Relaxed crystal structures

Na3Cu3P2 (R-3m), relaxed in r2SCAN:
{"group": "R-3m", "cell": {"a": 5.162, "c": 19.011}, "sites": [["Na", "3a", 0, 0, 0], ["Na", "6c", 0, 0, 0.4075], ["Cu", "9d", 0.5, 0, 0.5], ["P", "6c", 0, 0, 0.2547]]}

Rb3Ag3P2 (R-3m), relaxed in r2SCAN:
{"group": "R-3m", "cell": {"a": 6.134, "c": 21.18}, "sites": [["Rb", "3a", 0, 0, 0], ["Rb", "6c", 0, 0, 0.4071], ["Ag", "9d", 0.5, 0, 0.5], ["P", "6c", 0, 0, 0.2468]]}

K3Cu3As2 (R-3m), relaxed in r2SCAN:
{"group": "R-3m", "cell": {"a": 5.749, "c": 20.505}, "sites": [["K", "3a", 0, 0, 0], ["K", "6c", 0, 0, 0.4105], ["Cu", "9d", 0.5, 0, 0.5], ["As", "6c", 0, 0, 0.2469]]}

Cs3Cu3P2 (R-3m), relaxed in r2SCAN:
{"group": "R-3m", "cell": {"a": 6.24, "c": 20.544}, "sites": [["Cs", "3a", 0, 0, 0], ["Cs", "6c", 0, 0, 0.4083], ["Cu", "9d", 0.5, 0, 0.5], ["P", "6c", 0, 0, 0.2304]]}
